Relaxed point defects in Ga8Sr8Li7Mg2MnAl14N31 (P1)

Each is one defect in a periodic cell, named by the atoms that it adds and removes. Nearby atoms may have rearranged, and its site needn't be the most stable one. Unless it was free, the lattice is the bulk crystal's, which may come from another functional.

One Ga vacancy (Al28Ga15Li14Mg4Mn2N62Sr16, net moment 9 μB), relaxed in r2SCAN:
141
Lattice="0.8613 -6.8639 9.747 11.3047 -14.288 9.7469 4.5362 1.1204 19.4937" pbc="T T T"
N 1.564 -2.022 3.338
N 2.542 -4.482 5.053
Al 4.995 -6.612 5.835
N 7.665 -9.965 7.344
N 3.384 -2.662 7.551
N 1.916 -5.469 8.368
Sr 1.848 -0.507 8.509
Sr 6.349 -7.866 8.595
Al 3.376 -6.657 8.618
Al 2.357 -3.698 8.775
N 4.805 -5.914 9.575
N 2.84 -7.799 10.08
N 2.708 -3.356 10.626
N 7.261 -10.788 10.715
Li 8.899 -11.868 10.935
Mg 4.388 -4.445 10.899
Li 5.418 -9.997 10.978
Al 4.399 -7.182 10.975
Sr 1.358 -5.865 10.988
Ga 7.705 -8.98 11.169
N 5.944 -8.119 11.17
Ga 3.239 -1.556 11.225
N 8.427 -13.543 12.426
N 3.832 -6.101 12.476
N 3.84 -1.435 13.046
N 8.384 -8.856 13.059
Li 10.699 -15.499 13.205
Sr 6.89 -11.208 13.227
Li 6.159 -8.006 13.15
Ga 9.875 -12.651 13.316
Ga 5.336 -5.222 13.407
Sr 2.416 -3.841 13.433
Al 3.901 -9.975 13.45
Al 2.738 -7.11 13.625
N 11.486 -13.604 13.763
N 6.952 -6.227 13.763
N 5.266 -9.246 14.564
N 9.265 -11.373 14.688
N 4.724 -3.918 14.745
N 7.652 -14.304 15.449
N 3.051 -7.017 15.509
Al 11.786 -13.51 15.626
Al 7.271 -6.039 15.597
Sr 7.671 -9.231 15.708
Al 4.82 -10.651 15.837
Al 10.647 -10.612 15.814
Ga 4.701 -7.914 15.827
Al 6.138 -3.251 15.817
Sr 12.115 -16.798 15.885
Ga 9.205 -15.399 15.884
Mn 8.247 -12.354 16.113
N 6.368 -11.706 16.051
Li 3.843 -5.106 16.069
N 10.708 -14.524 16.774
N 6.151 -7.054 16.801
N 9.981 -9.421 17.088
N 5.45 -2.119 17.144
Ga 11.287 -19.106 18.045
N 8.634 -12.468 17.965
Li 6.622 -11.684 18.052
N 4.158 -4.909 18.129
Al 10.153 -13.554 18.286
Al 5.645 -5.997 18.313
Sr 4.194 -0.003 18.292
Li 10.15 -16.21 18.381
Ga 5.858 -8.921 18.431
Sr 8.722 -7.333 18.353
Mg 9.422 -10.638 18.548
Al 4.639 -3.095 18.487
N 11.855 -17.287 18.606
N 11.628 -12.789 19.221
N 7.046 -5.351 19.323
N 9.69 -14.714 19.735
N 5.177 -7.422 19.674
N 4.978 -2.795 20.361
Al 12.161 -16.981 20.464
N 9.538 -10.252 20.478
Li 7.681 -9.459 20.647
Al 11.161 -14.024 20.679
Sr 8.139 -12.594 20.676
Li 11.172 -11.282 20.668
Al 6.711 -6.638 20.697
Sr 3.632 -5.26 20.744
Mg 6.637 -3.886 20.652
N 12.63 -15.186 20.869
Ga 9.993 -8.441 20.933
N 8.239 -7.557 20.917
Ga 5.562 -0.998 20.948
N 11.335 -17.976 21.81
N 6.696 -10.638 21.878
N 10.7 -13.006 22.194
N 6.093 -5.549 22.181
N 10.667 -8.283 22.819
Li 8.425 -7.451 22.91
Li 12.949 -14.907 22.961
Sr 9.147 -10.646 23.006
Al 10.722 -16.785 23.113
Ga 12.142 -12.079 23.079
Ga 7.62 -4.673 23.143
Al 6.173 -9.409 23.175
Sr 4.671 -3.276 23.195
Al 9.534 -13.941 23.329
Al 5.026 -6.541 23.387
N 13.763 -13.041 23.513
N 9.245 -5.64 23.491
N 12.07 -16.159 24.264
N 7.527 -8.696 24.289
N 11.55 -10.763 24.396
N 9.882 -13.813 25.202
N 5.347 -6.442 25.252
Al 14.082 -12.95 25.388
Sr 9.866 -8.718 25.457
Sr 14.419 -16.207 25.633
Ga 11.496 -14.835 25.632
Al 12.879 -10.056 25.556
Ga 6.971 -7.455 25.705
Mn 10.577 -11.873 25.838
N 8.514 -11.154 25.821
Li 6.264 -4.652 25.831
N 12.941 -18.608 25.954
N 12.991 -13.975 26.527
N 8.439 -6.437 26.512
Li 8.944 -11.275 27.741
Ga 13.525 -18.505 27.812
N 10.94 -11.914 27.826
Li 12.447 -15.656 28.133
Al 12.442 -12.988 28.05
Mg 11.81 -10.149 28.294
N 14.103 -16.737 28.385
N 13.93 -12.233 28.983
N 11.982 -14.186 29.495
Al 14.443 -16.418 30.225
Al 13.446 -13.489 30.429
Sr 10.449 -12.045 30.4
N 14.897 -14.642 30.656
N 13.627 -17.432 31.561
N 8.949 -10.07 31.629
Al 12.998 -16.229 32.871
Al 11.815 -13.369 33.067
N 14.357 -15.584 34.029
N 15.194 -18.03 35.702
